Relaxed point defects in GaAl2As3 (Cc)

Each is one defect in a periodic cell, named by the atoms that it adds and removes. Nearby atoms may have rearranged, and its site needn't be the most stable one. Unless it was free, the lattice is the bulk crystal's, which may come from another functional.

One Ga vacancy (Al20As30Ga9, net moment 3 μB), relaxed in r2SCAN:
59
Lattice="-9.2617 0 6.5454 -8.1078 6.0217 -6.5595 -16.2156 0 -13.119" pbc="T T T"
Ga -25.468 5.036 -16.424
As -19.69 3.009 -15.585
As -23.162 5.015 -15.574
Al -19.656 2.99 -13.13
Al -30.148 5.042 -13.132
Al -23.159 5.01 -13.119
As -24.326 3.007 -12.289
As -17.34 2.967 -12.322
As -27.809 5.026 -12.312
As -20.829 5.008 -12.306
Al -13.925 1.004 -9.866
Al -17.355 2.99 -9.87
Ga -27.794 5.02 -9.853
Al -20.85 1.004 -9.847
Al -24.33 2.988 -9.816
Ga -20.84 5.015 -9.847
Ga -13.899 5.019 -9.844
As -18.529 1.004 -9.026
As -11.594 1.004 -9.035
As -22.003 3.013 -9.027
As -15.055 3.014 -9.013
As -25.474 5.02 -9.035
As -18.52 5.008 -9.038
As -11.581 5.019 -9.027
Ga -18.527 1.002 -6.568
Ga -11.581 1.001 -6.569
Al -22.032 2.991 -6.571
Al -15.045 3.02 -6.558
Al -25.478 4.994 -6.579
Al -18.533 5.011 -6.573
Al -11.56 5.042 -6.571
As -23.229 1.007 -5.77
As -9.262 1.006 -5.751
As -19.697 3.004 -5.752
As -23.159 5.02 -5.757
As -9.24 5.057 -5.757
As -16.199 1.004 -5.745
As -12.721 3.019 -5.744
As -16.22 5.022 -5.736
Al -16.211 1.004 -3.288
Al -9.267 1.003 -3.292
Al -19.685 3.01 -3.295
Al -12.732 3.014 -3.288
Al -5.789 3.012 -3.285
Ga -16.225 5.045 -3.259
As -13.887 1.003 -2.468
As -6.95 1.005 -2.467
As -17.367 3.01 -2.476
As -10.416 3.015 -2.473
As -13.895 5.016 -2.47
Ga -13.888 1.001 -0.005
Ga -6.954 1.003 -0.005
Al -17.36 3.035 -0.021
Al -10.42 3.02 -0.01
As -11.565 1.004 0.814
As -4.635 1.007 0.813
As -15.048 3.01 0.804
Al -11.558 1.003 3.29
As -9.265 1.002 4.169
